Relaxed structures from a DFT study of CH3CHCHCH2 adsorbed on Rh(211)

They can include metastable forms and reference structures, such as a clean host or a free molecule. Learned potentials proposed many of the starting structures, and made any amorphous part.

A slab (C4H7Rh72), relaxed in rev-vdW-DF2 with the first 36 atoms held:
83
Lattice="10.4379 0 0 -2.0876 10.227 0 0 0 25" pbc="T T F"
Rh 9.394 0.852 6
Rh 7.307 2.557 6
Rh 5.219 4.261 6
Rh 3.131 5.966 6
Rh 1.044 7.67 6
Rh -1.044 9.375 6
Rh 3.479 0 6.778
Rh 1.392 1.704 6.778
Rh -0.696 3.409 6.778
Rh 7.654 5.114 6.778
Rh 5.567 6.818 6.778
Rh 3.479 8.523 6.778
Rh 5.915 0.852 7.556
Rh 3.827 2.557 7.556
Rh 1.74 4.261 7.556
Rh -0.348 5.966 7.556
Rh 8.002 7.67 7.556
Rh 5.915 9.375 7.556
Rh 0 0 8.334
Rh 8.35 1.704 8.334
Rh 6.263 3.409 8.334
Rh 4.175 5.114 8.334
Rh 2.088 6.818 8.334
Rh 0 8.523 8.334
Rh 2.436 0.852 9.112
Rh 0.348 2.557 9.112
Rh 8.698 4.261 9.112
Rh 6.611 5.966 9.112
Rh 4.523 7.67 9.112
Rh 2.436 9.375 9.112
Rh 6.959 0 9.89
Rh 4.871 1.704 9.89
Rh 2.783 3.409 9.89
Rh 0.696 5.114 9.89
Rh -1.392 6.818 9.89
Rh 6.959 8.523 9.89
Rh 9.382 0.839 10.655
Rh 7.295 2.544 10.658
Rh 5.208 4.247 10.654
Rh 3.121 5.947 10.655
Rh 1.031 7.656 10.657
Rh -1.06 9.362 10.656
Rh 1.372 1.687 11.397
Rh 9.722 3.388 11.399
Rh 7.638 5.09 11.399
Rh 5.553 6.795 11.396
Rh 3.462 8.498 11.395
Rh 1.37 10.206 11.396
Rh 5.913 0.851 12.174
Rh 3.821 2.56 12.18
Rh 1.724 4.275 12.206
Rh -0.342 5.972 12.194
Rh 8.018 7.661 12.203
Rh 5.918 9.37 12.179
Rh 0.001 0.002 13.039
Rh 8.347 1.7 13.044
Rh 6.257 3.405 13.042
Rh 4.175 5.115 13.04
Rh 2.09 6.817 13.022
Rh -0.001 8.523 13.034
Rh 2.429 0.84 13.694
Rh 0.341 2.538 13.699
Rh 8.679 4.239 13.688
Rh 6.591 5.955 13.697
Rh 4.514 7.663 13.691
Rh 2.429 9.369 13.691
Rh 4.837 1.657 14.416
Rh 2.763 3.353 14.413
Rh 6.909 8.493 14.412
Rh 4.829 10.184 14.415
Rh 0.672 5.06 14.474
Rh 8.993 6.781 14.463
H 1.86 7.601 16.066
H 3.076 6.35 16.395
C 1.042 5.623 16.482
C -0.37 5.91 16.512
C -0.969 7.216 16.457
H -0.317 8.095 16.492
C 2.073 6.707 16.673
H -1.025 5.083 16.802
H 1.305 4.665 16.952
H 8.516 7.34 16.983
H 2.102 7.016 17.735

A slab (C4H7Rh72), relaxed in rev-vdW-DF2 with the first 36 atoms held:
83
Lattice="10.4379 0 0 -2.0876 10.227 0 0 0 25" pbc="T T F"
Rh 9.394 0.852 6
Rh 7.307 2.557 6
Rh 5.219 4.261 6
Rh 3.131 5.966 6
Rh 1.044 7.67 6
Rh -1.044 9.375 6
Rh 3.479 0 6.778
Rh 1.392 1.704 6.778
Rh -0.696 3.409 6.778
Rh 7.654 5.114 6.778
Rh 5.567 6.818 6.778
Rh 3.479 8.523 6.778
Rh 5.915 0.852 7.556
Rh 3.827 2.557 7.556
Rh 1.74 4.261 7.556
Rh -0.348 5.966 7.556
Rh 8.002 7.67 7.556
Rh 5.915 9.375 7.556
Rh 0 0 8.334
Rh 8.35 1.704 8.334
Rh 6.263 3.409 8.334
Rh 4.175 5.114 8.334
Rh 2.088 6.818 8.334
Rh 0 8.523 8.334
Rh 2.436 0.852 9.112
Rh 0.348 2.557 9.112
Rh 8.698 4.261 9.112
Rh 6.611 5.966 9.112
Rh 4.523 7.67 9.112
Rh 2.436 9.375 9.112
Rh 6.959 0 9.89
Rh 4.871 1.704 9.89
Rh 2.783 3.409 9.89
Rh 0.696 5.114 9.89
Rh -1.392 6.818 9.89
Rh 6.959 8.523 9.89
Rh 9.386 0.834 10.657
Rh 7.296 2.543 10.655
Rh 5.205 4.248 10.655
Rh 3.12 5.952 10.656
Rh 1.034 7.656 10.658
Rh -1.053 9.357 10.658
Rh 1.381 1.679 11.399
Rh 9.728 3.387 11.395
Rh 7.632 5.091 11.398
Rh 5.546 6.799 11.4
Rh 3.465 8.499 11.4
Rh 1.378 10.205 11.4
Rh 5.92 0.853 12.176
Rh 3.839 2.555 12.187
Rh 1.744 4.254 12.179
Rh -0.35 5.969 12.177
Rh 7.986 7.681 12.201
Rh 5.899 9.383 12.203
Rh 0.005 0.007 13.034
Rh 8.358 1.711 13.023
Rh 6.258 3.4 13.037
Rh 4.176 5.103 13.039
Rh 2.088 6.817 13.045
Rh 0.002 8.522 13.044
Rh 2.437 0.848 13.703
Rh 0.342 2.549 13.695
Rh 8.695 4.25 13.692
Rh 6.607 5.946 13.695
Rh 4.513 7.637 13.694
Rh 2.432 9.357 13.694
Rh 2.74 3.374 14.416
Rh 0.661 5.069 14.413
Rh 9.022 6.758 14.416
Rh 6.949 8.47 14.433
Rh 4.848 1.634 14.467
Rh 4.868 10.199 14.474
H 7.729 1.845 16.269
C 6.872 1.166 16.358
C 5.557 1.78 16.434
H 6.679 8.538 16.512
H 5.555 2.856 16.649
C 5.057 10.015 16.592
H 9.299 0.039 16.695
H 4.226 9.387 16.937
H 4.8 1.217 16.999
C 6.432 9.542 16.971
H 6.513 9.339 18.055

A slab (C4H7Rh72), relaxed in rev-vdW-DF2 with the first 36 atoms held:
83
Lattice="10.4379 0 0 -2.0876 10.227 0 0 0 25" pbc="T T F"
Rh 9.394 0.852 6
Rh 7.307 2.557 6
Rh 5.219 4.261 6
Rh 3.131 5.966 6
Rh 1.044 7.67 6
Rh -1.044 9.375 6
Rh 3.479 0 6.778
Rh 1.392 1.704 6.778
Rh -0.696 3.409 6.778
Rh 7.654 5.114 6.778
Rh 5.567 6.818 6.778
Rh 3.479 8.523 6.778
Rh 5.915 0.852 7.556
Rh 3.827 2.557 7.556
Rh 1.74 4.261 7.556
Rh -0.348 5.966 7.556
Rh 8.002 7.67 7.556
Rh 5.915 9.375 7.556
Rh 0 0 8.334
Rh 8.35 1.704 8.334
Rh 6.263 3.409 8.334
Rh 4.175 5.114 8.334
Rh 2.088 6.818 8.334
Rh 0 8.523 8.334
Rh 2.436 0.852 9.112
Rh 0.348 2.557 9.112
Rh 8.698 4.261 9.112
Rh 6.611 5.966 9.112
Rh 4.523 7.67 9.112
Rh 2.436 9.375 9.112
Rh 6.959 0 9.89
Rh 4.871 1.704 9.89
Rh 2.783 3.409 9.89
Rh 0.696 5.114 9.89
Rh -1.392 6.818 9.89
Rh 6.959 8.523 9.89
Rh 9.384 0.836 10.655
Rh 7.295 2.543 10.655
Rh 5.203 4.25 10.657
Rh 3.116 5.953 10.658
Rh 1.032 7.657 10.658
Rh -1.055 9.361 10.656
Rh 1.377 1.681 11.4
Rh 9.725 3.383 11.398
Rh 7.636 5.096 11.395
Rh 5.545 6.802 11.399
Rh 3.46 8.504 11.4
Rh 1.372 10.208 11.4
Rh 5.915 0.858 12.176
Rh 3.839 2.543 12.203
Rh 1.754 4.247 12.201
Rh -0.344 5.964 12.177
Rh 7.995 7.673 12.179
Rh 5.912 9.386 12.187
Rh 8.342 1.698 13.037
Rh 6.268 3.418 13.023
Rh 4.182 5.12 13.033
Rh 2.087 6.819 13.044
Rh -0.001 8.522 13.045
Rh 8.34 10.225 13.04
Rh 2.405 0.835 13.693
Rh 0.33 2.549 13.695
Rh 8.688 4.256 13.692
Rh 6.604 5.958 13.695
Rh 4.518 7.671 13.703
Rh 2.419 9.367 13.694
Rh 2.734 3.389 14.433
Rh 0.642 5.078 14.416
Rh 9.01 6.775 14.414
Rh 6.934 8.473 14.416
Rh 4.845 1.696 14.473
Rh 4.806 10.191 14.467
H 6.519 2.829 16.268
C 6.89 0.688 16.433
C 6.025 1.853 16.358
H 2.849 3.141 16.505
H 7.945 0.902 16.65
C 4.62 1.845 16.589
H 4.436 4.007 16.696
H 4.169 0.905 16.932
C 3.881 3.098 16.967
H 4.404 10.059 16.999
H 3.661 3.135 18.05

A slab (C4H7Rh72), relaxed in rev-vdW-DF2 with the first 36 atoms held:
83
Lattice="10.4379 0 0 -2.0876 10.227 0 0 0 25" pbc="T T F"
Rh 9.394 0.852 6
Rh 7.307 2.557 6
Rh 5.219 4.261 6
Rh 3.131 5.966 6
Rh 1.044 7.67 6
Rh -1.044 9.375 6
Rh 3.479 0 6.778
Rh 1.392 1.704 6.778
Rh -0.696 3.409 6.778
Rh 7.654 5.114 6.778
Rh 5.567 6.818 6.778
Rh 3.479 8.523 6.778
Rh 5.915 0.852 7.556
Rh 3.827 2.557 7.556
Rh 1.74 4.261 7.556
Rh -0.348 5.966 7.556
Rh 8.002 7.67 7.556
Rh 5.915 9.375 7.556
Rh 0 0 8.334
Rh 8.35 1.704 8.334
Rh 6.263 3.409 8.334
Rh 4.175 5.114 8.334
Rh 2.088 6.818 8.334
Rh 0 8.523 8.334
Rh 2.436 0.852 9.112
Rh 0.348 2.557 9.112
Rh 8.698 4.261 9.112
Rh 6.611 5.966 9.112
Rh 4.523 7.67 9.112
Rh 2.436 9.375 9.112
Rh 6.959 0 9.89
Rh 4.871 1.704 9.89
Rh 2.783 3.409 9.89
Rh 0.696 5.114 9.89
Rh -1.392 6.818 9.89
Rh 6.959 8.523 9.89
Rh 9.381 0.838 10.654
Rh 7.295 2.543 10.658
Rh 5.208 4.246 10.655
Rh 3.122 5.948 10.656
Rh 1.034 7.656 10.656
Rh -1.059 9.361 10.654
Rh 1.372 1.687 11.397
Rh 9.723 3.388 11.399
Rh 7.637 5.09 11.398
Rh 5.554 6.794 11.398
Rh 3.464 8.497 11.397
Rh 1.373 10.206 11.396
Rh 5.916 0.849 12.175
Rh 3.822 2.558 12.178
Rh 1.733 4.274 12.199
Rh -0.344 5.972 12.183
Rh 8.017 7.655 12.199
Rh 5.925 9.363 12.191
Rh 0.005 0.004 13.031
Rh 8.349 1.696 13.042
Rh 6.26 3.405 13.045
Rh 4.176 5.114 13.042
Rh 2.087 6.816 13.034
Rh 0 8.526 13.025
Rh 2.429 0.842 13.693
Rh 0.344 2.542 13.701
Rh 8.68 4.235 13.689
Rh 6.594 5.952 13.694
Rh 4.514 7.662 13.695
Rh 2.427 9.367 13.692
Rh 4.836 1.658 14.415
Rh 2.764 3.355 14.415
Rh 6.922 8.507 14.423
Rh 4.822 10.187 14.416
Rh 0.648 5.063 14.457
Rh 9.007 6.802 14.471
H -0.222 8.348 16.23
H 1.622 6.63 16.35
C 0.874 5.827 16.391
C -0.985 7.572 16.386
C -0.508 6.232 16.529
H 7.675 8.831 16.501
H 1.185 4.959 16.985
H 9.237 5.495 16.951
C 8.204 8.034 17.086
H 7.5 7.21 17.267
H 8.441 8.512 18.055

A slab (C4H7Rh72), relaxed in rev-vdW-DF2 with the first 36 atoms held:
83
Lattice="10.4379 0 0 -2.0876 10.227 0 0 0 25" pbc="T T F"
Rh 9.394 0.852 6
Rh 7.307 2.557 6
Rh 5.219 4.261 6
Rh 3.131 5.966 6
Rh 1.044 7.67 6
Rh -1.044 9.375 6
Rh 3.479 0 6.778
Rh 1.392 1.704 6.778
Rh -0.696 3.409 6.778
Rh 7.654 5.114 6.778
Rh 5.567 6.818 6.778
Rh 3.479 8.523 6.778
Rh 5.915 0.852 7.556
Rh 3.827 2.557 7.556
Rh 1.74 4.261 7.556
Rh -0.348 5.966 7.556
Rh 8.002 7.67 7.556
Rh 5.915 9.375 7.556
Rh 0 0 8.334
Rh 8.35 1.704 8.334
Rh 6.263 3.409 8.334
Rh 4.175 5.114 8.334
Rh 2.088 6.818 8.334
Rh 0 8.523 8.334
Rh 2.436 0.852 9.112
Rh 0.348 2.557 9.112
Rh 8.698 4.261 9.112
Rh 6.611 5.966 9.112
Rh 4.523 7.67 9.112
Rh 2.436 9.375 9.112
Rh 6.959 0 9.89
Rh 4.871 1.704 9.89
Rh 2.783 3.409 9.89
Rh 0.696 5.114 9.89
Rh -1.392 6.818 9.89
Rh 6.959 8.523 9.89
Rh 9.385 0.836 10.654
Rh 7.293 2.542 10.657
Rh 5.203 4.249 10.659
Rh 3.119 5.952 10.657
Rh 1.033 7.657 10.658
Rh -1.054 9.36 10.656
Rh 1.378 1.68 11.399
Rh 9.724 3.383 11.397
Rh 7.635 5.094 11.395
Rh 5.545 6.799 11.399
Rh 3.461 8.505 11.4
Rh 1.373 10.206 11.399
Rh 5.915 0.859 12.185
Rh 3.841 2.54 12.206
Rh 1.746 4.255 12.184
Rh -0.348 5.966 12.176
Rh 7.996 7.672 12.179
Rh 5.912 9.383 12.187
Rh 8.347 1.699 13.033
Rh 6.269 3.414 13.03
Rh 4.177 5.115 13.043
Rh 2.086 6.819 13.044
Rh 0 8.522 13.045
Rh 8.344 10.225 13.039
Rh 2.412 0.84 13.695
Rh 0.334 2.548 13.695
Rh 8.693 4.255 13.692
Rh 6.605 5.955 13.695
Rh 4.517 7.664 13.7
Rh 2.422 9.368 13.696
Rh 2.726 3.373 14.412
Rh 0.654 5.072 14.415
Rh 9.012 6.772 14.414
Rh 6.934 8.469 14.414
Rh 4.842 1.694 14.48
Rh 4.824 10.177 14.459
H 6.627 2.692 16.224
C 7.037 0.576 16.447
C 6.147 1.716 16.357
H 8.092 0.82 16.619
C 4.745 1.716 16.625
H 2.272 9.806 16.794
H 4.327 2.696 16.892
H 2.937 0.613 17.038
H 4.598 9.94 17.028
C 4.019 0.536 17.217
H 4.177 0.501 18.311
